Relaxed point defects in BaGeAu2Se4 (C2221)

Each is one defect in a periodic cell, named by the atoms that it adds and removes. Nearby atoms may have rearranged, and its site needn't be the most stable one. Unless it was free, the lattice is the bulk crystal's, which may come from another functional.

Au in place of one Se atom (Au13Ba6Ge6Se23, charge -1), loosely relaxed in r2SCAN+rVV10:
48
Lattice="0 0 11.2019 0 11.3835 0 -10.1621 5.6917 0" pbc="T T T"
Ge -0.188 11.43 0.048
Se -5.581 13.399 0.025
Ge -3.401 5.533 0.102
Ge -6.875 11.386 0.08
Se -5.53 9.404 0.181
Se -8.883 15.227 0.175
Au -0.128 6.69 0.978
Au -3.528 12.505 1.018
Au -7.246 6.85 1.425
Au -4.849 5.851 1.966
Se -8.277 11.476 2.014
Se -1.526 11.551 2.034
Ba -3.36 8.861 2.849
Ba -10.137 8.776 2.874
Ba -6.886 14.573 2.885
Se -1.944 5.833 3.546
Se -5.303 11.544 3.63
Se -8.748 5.814 3.786
Au -6.352 6.663 4.023
Au -10.039 12.398 4.549
Au -3.251 12.377 4.648
Se -4.621 3.777 5.478
Ge -3.253 5.736 5.558
Se -7.963 9.347 5.609
Ge -6.628 11.337 5.621
Se -4.685 7.631 5.677
Se -1.208 9.322 5.7
Se -8.054 13.265 5.723
Se -1.301 1.912 5.797
Ge -10.05 5.647 5.75
Au -6.639 4.764 6.478
Au -10.014 10.297 6.621
Au -3.275 10.205 6.652
Se -1.908 5.593 7.528
Se -5.257 11.258 7.584
Se -8.626 5.548 7.677
Ba -3.431 2.578 8.388
Ba -6.697 8.208 8.479
Ba -10.125 13.905 8.536
Se -8.075 11.327 9.219
Se -4.812 5.556 9.299
Se -1.51 11.198 9.267
Au -10.147 10.336 9.957
Au -3.546 10.278 10.247
Au -6.844 4.857 10.437
Se -1.905 3.646 11.073
Se -2.13 7.613 11.127
Se -9.028 7.705 11.102

Au in place of one Se atom (Au13Ba6Ge6Se23, charge -3), loosely relaxed in r2SCAN+rVV10:
48
Lattice="0 0 11.2019 0 11.3835 0 -10.1621 5.6917 0" pbc="T T T"
Ge -6.859 11.556 0.077
Se -5.44 13.493 0.061
Se -8.946 15.003 0.112
Se -5.596 9.538 0.232
Ge -3.577 5.366 0.259
Au -0.271 6.663 0.89
Au -7.22 6.939 0.918
Au -3.439 12.485 1.047
Se -8.355 11.591 1.956
Se -5.249 6.024 2.078
Se -1.538 11.383 2.08
Ba -10.146 8.785 2.683
Ba -3.465 8.789 2.832
Ba -6.852 14.641 2.821
Se -1.996 5.746 3.55
Se -8.607 5.992 3.63
Se -5.356 11.574 3.573
Au -10.075 12.3 4.51
Au -3.24 12.44 4.455
Au -6.523 6.788 4.658
Se -1.082 9.385 5.429
Se -1.279 1.969 5.628
Se -4.678 3.674 5.579
Ge -3.259 5.62 5.613
Ge -9.995 5.735 5.569
Se -7.974 9.395 5.612
Ge -6.642 11.39 5.584
Se -8.125 13.294 5.648
Se -4.548 7.624 5.864
Au -3.139 10.299 6.432
Au -6.668 4.652 6.667
Au -9.99 10.31 6.689
Se -5.16 11.219 7.462
Se -1.908 5.547 7.59
Se -8.721 5.621 7.603
Ba -3.376 2.507 8.415
Ba -0.083 8.255 8.495
Ba -6.704 8.29 8.553
Se -1.671 11.059 9.047
Se -7.928 11.618 9.16
Se -4.919 5.542 9.315
Au -9.925 10.414 9.869
Au -7.024 4.664 10.204
Au -3.661 10.3 10.173
Au -9.221 7.934 10.843
Se -1.52 3.361 10.883
Ge -0.18 11.399 11.147
Se -2.349 7.545 11.159

Au in place of one Se atom (Au13Ba6Ge6Se23, charge +2, atomic moments summing to 0.8 μB), loosely relaxed in r2SCAN+rVV10:
48
Lattice="0 0 11.2019 0 11.3835 0 -10.1621 5.6917 0" pbc="T T T"
Ge -3.684 5.731 0.248
Se -2.297 3.753 0.277
Au -6.779 7.233 0.29
Se -9.042 15.184 0.287
Se -5.533 9.456 0.356
Au -3.665 12.49 0.836
Au -0.195 6.727 0.966
Se -1.624 11.684 1.939
Se -8.314 11.534 2.001
Au -5.081 6.107 2.2
Ba -10.116 8.807 2.794
Ba -3.094 8.934 2.893
Ba -6.724 14.443 2.851
Se -8.645 5.785 3.52
Se -1.895 5.794 3.57
Se -5.201 11.522 3.579
Au -6.539 6.667 4.397
Au -10.013 12.438 4.544
Au -3.177 12.427 4.612
Se -4.536 3.695 5.542
Se -7.947 9.385 5.469
Ge -6.557 11.342 5.547
Ge -3.168 5.649 5.583
Ge -9.903 5.675 5.581
Se -4.586 7.597 5.552
Se -1.102 9.394 5.607
Se -1.159 1.9 5.709
Se -7.99 13.262 5.681
Au -9.992 10.308 6.54
Au -6.553 4.642 6.571
Au -3.199 10.285 6.57
Se -5.234 11.268 7.538
Se -8.565 5.605 7.557
Se -1.851 5.579 7.577
Ba -6.587 8.275 8.267
Ba -3.281 2.55 8.434
Ba -10.012 13.896 8.448
Se -8.36 11.012 9.231
Se -1.576 11.075 9.175
Se -4.961 5.513 9.407
Au -3.586 10.163 10.239
Au -0.268 4.542 10.335
Au -6.969 4.663 10.527
Se -9.179 7.701 10.868
Se -5.729 13.305 10.978
Se -2.236 7.619 11.135
Ge -7.062 11.33 11.2
Ge -0.299 11.402 11.173

Au in place of one Se atom (Au13Ba6Ge6Se23, charge -2, atomic moments summing to 0.6 μB), relaxed in r2SCAN+rVV10:
48
Lattice="0 0 11.2019 0 11.3835 0 -10.1621 5.6917 0" pbc="T T T"
Se -5.485 13.413 0.03
Ge -6.885 11.466 0.054
Se -8.919 15.055 0.082
Se -5.587 9.47 0.189
Ge -3.548 5.464 0.26
Au -0.221 6.703 0.909
Au -7.358 6.929 0.851
Au -3.471 12.439 1.038
Se -5.307 6.097 1.982
Se -1.503 11.403 2.039
Se -8.325 11.57 1.962
Ba -10.113 8.813 2.752
Ba -3.448 8.796 2.815
Ba -6.793 14.638 2.819
Se -1.993 5.779 3.534
Se -8.595 5.98 3.598
Se -5.319 11.56 3.583
Au -10.081 12.347 4.51
Au -3.233 12.438 4.501
Au -6.5 6.794 4.593
Se -1.13 9.401 5.477
Se -1.259 1.961 5.64
Se -4.652 3.707 5.568
Ge -9.973 5.72 5.566
Ge -3.24 5.654 5.599
Se -7.962 9.404 5.625
Ge -6.619 11.388 5.595
Se -8.1 13.29 5.636
Se -4.552 7.645 5.827
Au -3.166 10.324 6.517
Au -6.651 4.67 6.631
Au -9.995 10.322 6.66
Se -5.195 11.249 7.524
Se -8.696 5.603 7.599
Se -1.892 5.556 7.587
Ba -3.357 2.533 8.422
Ba -6.695 8.215 8.519
Ba -0.043 8.238 8.454
Se -1.589 11.077 9.141
Se -8.017 11.466 9.161
Se -4.847 5.516 9.297
Au -10.066 10.419 9.937
Au -6.944 4.652 10.198
Au -3.618 10.281 10.199
Au -9.43 7.908 10.833
Se -1.656 3.403 11.01
Se -2.276 7.609 11.147
Ge -0.17 11.356 11.181

Au in place of one Ba atom (Au13Ba5Ge6Se24, charge +1), relaxed in r2SCAN+rVV10:
48
Lattice="0 0 11.2019 0 11.3835 0 -10.1621 5.6917 0" pbc="T T T"
Se -5.562 9.485 0.033
Se -2.268 3.783 0.241
Ge -0.327 11.525 0.161
Se -9.068 15.295 0.223
Se -9.299 7.909 0.636
Au -3.741 12.598 0.837
Au -0.224 6.744 0.896
Au -7.067 6.917 1.104
Se -5.025 5.81 1.916
Se -8.382 11.428 1.902
Se -1.889 11.388 1.934
Ba -6.781 14.36 2.738
Ba -3.542 8.682 2.807
Au -0.082 2.38 2.963
Se -1.74 5.837 3.59
Se -5.151 11.578 3.621
Se -8.355 5.719 3.655
Au -3.085 12.527 4.573
Au -9.921 12.478 4.704
Au -6.484 6.854 4.781
Se -0.913 2.041 5.305
Se -7.829 9.409 5.283
Se -4.456 3.7 5.384
Se -1.065 9.43 5.395
Ge -9.79 5.652 5.529
Ge -3.055 5.661 5.552
Ge -6.473 11.351 5.595
Se -7.881 13.293 5.816
Se -4.432 7.627 5.884
Au -9.877 10.237 6.397
Au -6.518 4.566 6.458
Au -3.085 10.367 6.454
Se -1.732 5.442 7.54
Se -8.548 5.494 7.579
Se -5.131 11.195 7.565
Ba -3.422 2.619 8.428
Ba -6.781 8.288 8.373
Ba -0.046 8.286 8.479
Se -4.996 5.546 9.201
Se -8.395 11.136 9.165
Se -1.456 11.378 9.231
Au -3.553 10.415 10.124
Au -0.281 4.564 10.218
Au -7.092 4.806 10.271
Se -5.789 13.414 10.921
Se -2.284 7.677 11.087
Ge -7.051 11.376 11.147
Ge -3.645 5.701 11.171

Au in place of one Ba atom (Au13Ba5Ge6Se24, charge -1), relaxed in r2SCAN+rVV10:
48
Lattice="0 0 11.2019 0 11.3835 0 -10.1621 5.6917 0" pbc="T T T"
Se -5.517 9.482 0.033
Ge -0.232 11.441 0.144
Se -8.914 15.249 0.11
Se -2.182 3.781 0.165
Se -9.218 7.859 0.558
Au -0.174 6.767 0.958
Au -3.608 12.441 0.979
Au -7.006 6.887 1.074
Se -4.971 5.788 1.893
Se -8.343 11.435 1.939
Se -1.706 11.23 1.957
Au -0.03 2.493 2.847
Ba -3.49 8.667 2.82
Ba -6.712 14.374 2.803
Se -8.49 5.609 3.603
Se -1.861 5.737 3.579
Se -5.269 11.467 3.643
Au -3.192 12.48 4.444
Au -10.003 12.401 4.533
Au -6.539 6.721 4.569
Se -1.032 2.071 5.109
Ge -9.912 5.706 5.482
Se -7.925 9.407 5.515
Se -4.574 3.724 5.57
Ge -3.161 5.675 5.565
Se -1.19 9.489 5.575
Ge -6.613 11.374 5.627
Se -4.577 7.626 5.74
Se -8.032 13.307 5.682
Au -6.609 4.662 6.611
Au -9.964 10.285 6.577
Au -3.18 10.483 6.606
Se -8.654 5.66 7.544
Se -1.826 5.565 7.559
Se -5.241 11.352 7.594
Ba -3.325 2.625 8.442
Ba -6.692 8.304 8.362
Ba -10.115 13.971 8.437
Se -4.885 5.576 9.17
Se -8.297 11.186 9.196
Se -1.416 11.339 9.246
Au -3.519 10.398 10.105
Au -0.195 4.606 10.181
Au -6.975 4.802 10.165
Se -2.214 7.686 11.127
Se -5.612 13.372 11.07
Ge -3.557 5.702 11.161
Ge -6.984 11.396 11.199

Au in place of one Ba atom (Au13Ba5Ge6Se24, charge +2, atomic moments summing to 0.7 μB), relaxed in r2SCAN+rVV10:
48
Lattice="0 0 11.2019 0 11.3835 0 -10.1621 5.6917 0" pbc="T T T"
Ge -3.662 5.716 0.003
Ge -0.333 11.5 0.014
Se -5.568 9.494 0.082
Se -9.09 15.282 0.177
Se -2.294 3.794 0.272
Se -9.324 7.869 0.584
Au -3.791 12.646 0.78
Au -0.241 6.736 0.901
Au -7.061 6.956 1.009
Se -5.058 5.853 1.936
Se -8.421 11.405 1.935
Se -1.861 11.562 1.862
Ba -6.885 14.404 2.733
Ba -3.538 8.733 2.822
Au -0.18 2.011 2.915
Se -1.695 5.881 3.595
Se -5.124 11.668 3.623
Se -8.316 5.907 3.711
Au -3.139 12.633 4.743
Au -9.891 12.503 4.775
Au -6.407 6.922 4.897
Se -7.767 9.406 5.226
Se -4.447 3.737 5.31
Se -1.009 9.432 5.308
Se -0.892 2.032 5.356
Ge -9.756 5.65 5.594
Ge -3.001 5.66 5.554
Ge -6.439 11.361 5.589
Se -7.84 13.294 5.892
Se -4.326 7.642 5.965
Au -9.849 10.172 6.317
Au -6.514 4.55 6.406
Au -3.058 10.321 6.379
Se -1.684 5.347 7.529
Se -5.09 11.15 7.548
Se -8.516 5.441 7.623
Ba -6.767 8.283 8.396
Ba -3.499 2.63 8.456
Ba -0.083 8.222 8.469
Se -1.51 11.338 9.139
Se -4.988 5.556 9.215
Se -8.415 11.082 9.183
Au -0.308 4.541 10.235
Au -7.089 4.783 10.245
Au -3.573 10.41 10.151
Se -5.877 13.411 10.93
Se -2.296 7.685 11.098
Ge -7.097 11.358 11.179

Ge in place of one Se atom (Au12Ba6Ge7Se23, charge -2), loosely relaxed in r2SCAN+rVV10:
48
Lattice="0 0 11.2019 0 11.3835 0 -10.1621 5.6917 0" pbc="T T T"
Se -5.566 9.442 0.011
Se -2.084 3.644 0.08
Ge -0.156 11.359 0.176
Se -8.987 15.053 0.192
Au -0.16 6.606 0.848
Au -3.672 12.485 0.934
Au -6.916 6.972 1.513
Se -8.29 11.452 1.938
Se -4.797 5.644 1.966
Se -1.738 11.463 2.054
Ba -3.495 8.771 2.695
Ba -6.895 14.545 2.709
Ba -0.05 3.066 2.796
Se -8.787 5.823 3.601
Se -1.808 5.892 3.572
Se -5.258 11.607 3.575
Au -6.667 6.747 4.458
Au -9.942 12.5 4.554
Au -3.201 12.454 4.604
Se -4.567 3.751 5.531
Se -7.959 9.461 5.474
Ge -6.617 11.449 5.54
Ge -3.174 5.693 5.556
Se -4.632 7.622 5.569
Se -1.303 9.327 5.641
Ge -10.044 16.966 5.636
Se -7.985 13.405 5.699
Se -1.208 1.905 5.754
Au -6.59 4.734 6.55
Au -3.302 10.331 6.64
Au -9.978 10.365 6.56
Se -5.307 11.385 7.534
Se -8.626 5.606 7.594
Se -1.854 5.58 7.564
Ba -6.6 8.341 8.262
Ba -3.262 2.51 8.418
Ba -10.106 13.973 8.517
Se -4.929 5.326 9.228
Se -8.325 11.227 9.205
Se -1.442 11.202 9.3
Au -3.546 10.306 10.132
Au -7.288 5.803 10.16
Au -9.859 9.597 10.463
Se -5.678 13.402 11.025
Ge -3.559 5.534 11.143
Se -2.226 7.527 11.071
Ge -6.963 11.4 11.138
Ge -8.754 7.535 11.186

Ge in place of one Se atom (Au12Ba6Ge7Se23, charge -1, atomic moments summing to 0.6 μB), loosely relaxed in r2SCAN+rVV10:
48
Lattice="0 0 11.2019 0 11.3835 0 -10.1621 5.6917 0" pbc="T T T"
Ge -0.206 11.464 0.043
Se -2.133 3.719 0.114
Se -5.565 9.457 0.07
Se -9.016 15.145 0.184
Au -0.187 6.644 0.859
Au -3.645 12.509 0.936
Au -7.034 6.921 1.249
Se -8.308 11.515 1.933
Se -4.875 5.763 1.973
Se -1.656 11.552 1.993
Ba -10.141 8.789 2.817
Ba -3.404 8.818 2.759
Ba -6.813 14.548 2.76
Se -8.744 5.81 3.609
Se -1.838 5.855 3.606
Se -5.267 11.576 3.583
Au -6.643 6.714 4.478
Au -9.961 12.452 4.581
Au -3.211 12.455 4.58
Se -7.962 9.444 5.539
Se -4.568 3.742 5.571
Ge -10.005 5.656 5.639
Ge -3.184 5.692 5.589
Se -4.642 7.61 5.618
Se -1.217 9.389 5.602
Ge -6.597 11.415 5.573
Se -1.215 1.927 5.719
Se -7.986 13.361 5.7
Au -6.605 4.681 6.596
Au -9.989 10.343 6.625
Au -3.258 10.323 6.598
Se -8.641 5.596 7.605
Se -1.869 5.592 7.599
Se -5.267 11.325 7.552
Ba -6.645 8.298 8.345
Ba -3.294 2.536 8.422
Ba -10.079 13.954 8.465
Se -4.942 5.496 9.25
Se -8.294 11.232 9.207
Se -1.509 11.174 9.219
Au -3.591 10.316 10.127
Au -7.093 4.871 10.291
Au -10.004 9.718 10.35
Ge -8.815 7.63 10.973
Se -5.656 13.4 11.04
Se -2.214 7.617 11.077
Ge -3.566 5.651 11.196
Ge -6.957 11.407 11.157

Ge in place of one Au atom (Au11Ba6Ge7Se24, charge +1), relaxed in r2SCAN+rVV10:
48
Lattice="0 0 11.2019 0 11.3835 0 -10.1621 5.6917 0" pbc="T T T"
Ge -3.586 5.671 0.027
Se -9.052 7.735 0.05
Ge -7.037 11.44 0.022
Ge -6.595 6.868 0.093
Ge -0.177 11.413 0.062
Se -2.197 3.743 0.202
Se -5.567 9.527 0.18
Se -8.862 15.203 0.153
Au -0.223 6.808 0.965
Au -3.567 12.423 0.955
Se -5.119 5.979 1.952
Se -1.541 11.545 2.015
Se -8.361 11.578 1.998
Ba -0.061 3.182 2.927
Ba -3.33 8.885 2.875
Ba -6.774 14.52 2.893
Se -8.665 5.859 3.597
Se -1.915 5.885 3.598
Se -5.258 11.57 3.591
Au -6.586 6.703 4.561
Au -3.203 12.432 4.59
Au -10.02 12.474 4.585
Se -7.921 9.43 5.495
Se -4.545 3.709 5.576
Ge -9.954 5.695 5.611
Ge -3.185 5.675 5.613
Se -1.171 9.432 5.607
Ge -6.582 11.409 5.58
Se -4.596 7.613 5.68
Se -8.022 13.318 5.731
Se -1.224 1.911 5.754
Au -6.59 4.616 6.604
Au -9.946 10.317 6.577
Au -3.223 10.331 6.641
Se -1.817 5.547 7.576
Se -8.606 5.612 7.583
Se -5.262 11.314 7.577
Ba -6.63 8.3 8.281
Ba -3.273 2.504 8.442
Ba -10.127 13.92 8.457
Se -4.792 5.434 9.124
Se -8.315 11.16 9.225
Se -1.459 11.172 9.252
Au -6.917 4.573 10.081
Au -0.215 4.608 10.235
Au -3.55 10.282 10.168
Se -2.277 7.671 11.136
Se -5.608 13.357 11.151
